Relaxed structures from a DFT study of these cases:
- Al on In's site with added H near the interface of amorphous HfO2 on amorphous In3GaZn2O8
- Al on In's site near the interface of amorphous HfO2 on amorphous In3GaZn2O8

They can include metastable forms and reference structures, such as a clean host or a free molecule. Learned potentials proposed many of the starting structures, and made any amorphous part.

A periodic cell (Ga10HHf40In30O160Zn20, charge -1), relaxed in HSE06:
261
Lattice="11 0 0 0 11 0 0 0 26.6804" pbc="T T T"
O 4.339 5.739 0.316
In 1.736 9.175 0.275
O 5.073 0.01 0.495
O 3.508 8.236 0.684
Ga 0.82 4.016 0.765
O 10.49 5.34 0.896
In 9.698 1.773 0.962
Zn 5.122 1.854 1.113
O 0.433 7.699 1.079
O 7.002 5.272 1.427
Zn 6.901 7.349 1.396
O 8.852 7.328 1.532
O 7.425 9.675 1.48
In 1.957 0.856 1.816
O 0.629 2.453 1.805
In 9.634 9.38 1.799
O 0.703 10.155 1.827
In 4.92 9.487 1.921
O 1.923 5.017 1.985
In 3.675 6.491 2.097
In 8.875 5.28 2.32
Zn 7.261 0.372 2.421
O 3.569 2.126 2.42
Ga 0.759 6.448 2.398
O 9.265 0.403 2.491
O 6.49 2.262 2.524
Zn 5.941 4.094 2.487
O 5.397 7.593 2.749
O 9.22 3.27 2.825
O 3.173 10.342 2.822
O 2.14 7.364 3.246
Zn 3.005 3.767 3.301
O 4.6 5.016 3.453
O 10.512 5.93 3.645
O 5.775 10.677 3.593
Zn 4.181 0.786 3.81
O 10.129 9.038 3.858
In 1.621 9.231 3.852
Zn 7.847 2.433 3.978
In 10.924 3.736 4.15
O 7.889 5.665 4.251
H 1.077 10.8 4.432
In 10.044 0.119 4.522
O 0.285 1.784 4.619
In 5.749 6.564 4.674
In 9.175 7.395 4.698
O 1.887 4.124 4.795
O 8.061 0.649 4.945
O 7.203 8.073 4.992
O 3.387 1.315 5.44
In 6.628 9.943 5.378
O 7.118 3.091 5.676
O 9.787 4.047 5.818
O 3.934 6.861 5.822
Ga 8.031 4.721 5.931
O 1.864 8.822 5.951
In 1.443 1.31 6.265
In 2.619 5.292 6.306
O 6.267 5.446 6.361
O 4.711 9.725 6.375
O 9.847 7.915 6.579
O 10.692 10.992 6.608
Ga 3.454 8.381 6.722
Ga 4.188 0.439 6.853
In 7.639 1.432 6.932
Zn 5.489 3.563 6.871
Zn 0.312 9.137 7.018
O 7.438 10.388 7.244
O 5.545 1.553 7.357
O 3.802 4.178 7.533
O 1.029 5.559 7.568
O 8.598 5.378 7.652
In 10.532 4.055 7.781
O 2.675 0.361 7.862
O 0.814 2.341 7.992
Ga 9.068 7.125 7.992
O 9.059 2.304 8.105
Zn 6.513 5.964 8.191
In 10.312 0.56 8.604
O 3.069 8.091 8.557
O 6.323 3.958 8.826
O 7.478 7.652 8.789
O 0.535 9.723 8.94
Zn 1.383 6.698 9.09
In 7.021 9.751 9.145
O 10.338 7.03 9.32
Zn 5.408 1.349 9.382
Zn 2.075 2.061 9.428
In 2.644 9.97 9.487
In 4.334 4.431 9.56
O 4.919 10.434 9.616
O 7.266 1.148 9.758
In 8.022 3.325 9.777
O 5.36 6.326 9.777
O 9.072 10.039 9.773
O 3.973 2.448 9.926
O 10.018 4.246 9.851
O 2.711 5.65 10.25
Ga 10.512 8.786 10.319
O 10.429 1.23 10.543
In 3.805 7.37 10.633
O 2.285 0.528 10.773
Ga 9.768 5.927 10.827
O 1.226 7.854 10.799
In 6.989 7.085 11.027
O 6.546 9.088 11.149
O 1.633 3.028 11.212
O 7.982 5.285 11.186
In 8.552 0.579 11.287
O 9.125 7.682 11.376
O 3.474 9.144 11.554
Ga 5.083 10.15 11.583
In 10.607 3.056 11.655
O 8.495 2.707 11.786
Zn 0.745 0.386 11.887
In 3.55 1.954 11.969
O 4.022 4.067 12.148
In 2.043 4.853 12.109
O 10.825 9.681 12.113
O 10.86 5.25 12.193
O 5.396 0.899 12.258
O 5.261 6.808 12.467
In 1.346 8.308 12.818
Zn 8.079 4.25 12.926
O 8.042 10.674 13.034
In 9.123 8.798 13.139
O 10.792 1.511 13.183
Ga 4.976 5.155 13.233
O 2.246 6.472 13.467
O 2.592 1.002 13.577
O 5.164 9.861 13.661
O 6.4 4.164 13.774
O 10.667 7.554 13.943
Zn 5.805 8.034 13.942
O 1.209 3.899 13.953
O 7.672 7.713 14.06
Hf 6.347 0.411 14.211
O 9.258 4.634 14.414
Hf 0.073 5.639 14.398
Zn 3.359 10.375 14.366
Zn 9.784 0.731 14.743
Hf 1.181 2.04 14.702
O 2.242 8.773 14.701
O 4.339 5.328 14.991
O 5.224 1.948 15.078
O 8.062 0.441 15.396
Hf 3.108 6.966 15.395
O 0.482 10.944 15.4
Zn 8.307 6.727 15.539
O 10.436 2.429 15.7
Hf 5.838 3.918 15.742
O 4.875 7.982 15.666
O 1.521 5.832 15.96
O 2.47 2.409 16.23
O 5.831 10.769 16.165
O 10.033 5.982 16.266
O 3.104 10.757 16.31
O 7.506 2.823 16.358
Hf 9.271 3.902 16.417
O 6.979 5.457 16.37
Hf 1.37 9.742 16.677
Hf 4.345 1.249 16.834
O 7.642 7.949 17.046
Hf 5.804 8.936 17.183
Hf 7.787 0.942 17.318
O 4.699 3.407 17.323
O 2.491 7.843 17.307
O 10.798 8.311 17.392
O 0.115 4.111 17.622
Hf 0.633 6.439 17.701
O 9.47 10.698 17.662
Hf 1.993 3.332 17.913
O 8.63 4.66 18.208
O 5.943 1.282 18.308
O 9.225 2.075 18.274
Hf 7.088 6.03 18.337
Hf 9.031 8.824 18.334
O 5.308 7.392 18.415
O 4.499 9.89 18.524
O 7.218 10.037 18.507
O 1.288 10.679 18.477
O 3.364 1.918 18.672
O 2.18 5.173 18.747
O 0.893 2.133 19.124
Hf 10.482 0.566 19.233
O 5.979 4.828 19.323
Hf 5.247 3.011 19.434
Hf 10.036 3.674 19.439
Hf 3.61 8.145 19.372
O 10.677 5.873 19.523
O 8.353 7.197 19.487
O 1.486 7.71 19.745
O 10.015 9.499 19.992
Hf 5.896 10.692 20.025
Hf 2.502 0.68 20.072
O 6.826 2.452 20.504
O 4.519 1.034 20.708
O 9.831 1.937 20.711
O 8.7 4.506 20.721
Hf 1.527 5.775 20.655
O 3.622 6.578 20.661
O 2.719 9.709 20.722
O 5.081 9.029 20.9
O 0.647 0.185 20.995
O 0.479 3.991 21.034
O 4.301 3.69 21.138
Hf 9.3 6.341 21.141
Hf 0.71 9.077 21.185
O 7.324 10.629 21.379
O 2.309 1.926 21.701
O 0.11 6.974 21.887
Hf 7.492 3.483 22
Hf 0.325 2.14 22.074
O 8.042 7.605 22.093
Hf 4.401 5.491 22.219
O 6.415 5.199 22.389
O 2.268 5.626 22.539
Hf 4.162 2.147 22.639
Hf 3.916 9.126 22.584
Hf 8.218 9.518 22.663
O 1.974 8.556 22.807
O 10.236 9.389 22.781
O 4.21 0.03 23.098
O 8.862 5.353 23.061
O 6.202 2.344 23.244
O 8.909 2.607 23.267
O 4.818 7.358 23.255
O 4.054 4.047 23.623
O 0.612 0.67 23.698
O 0.435 3.245 23.801
Hf 7.275 6.575 23.799
Hf 1.358 6.865 23.823
O 8.646 10.899 24.232
O 7.303 8.633 24.268
O 3.228 1.829 24.545
Hf 9.719 4.207 24.55
Hf 7.561 1.685 24.661
Hf 10.538 10.234 24.68
O 3.794 9.19 24.819
O 6.167 0.177 24.914
O 10.944 5.899 24.89
O 5.774 5.798 25.004
O 2.826 6.306 25.032
Hf 4.152 0.111 25.237
Hf 1.172 1.9 25.238
O 0.607 8.489 25.225
O 8.017 3.507 25.446
O 8.432 6.216 25.466
Hf 3.849 4.313 25.594
Hf 4.507 7.379 25.582
Hf 7.321 9.902 26.085
O 10.868 0.561 26.155
O 10.576 3.103 26.171
O 9.316 9.137 26.214
O 2.15 3.52 26.251
Zn 6.74 4.647 26.306
O 2.401 0.246 26.439
O 5.261 3.157 26.394
Hf 10.037 7.087 26.352
O 7.998 0.954 26.598
O 6.063 8.299 26.559
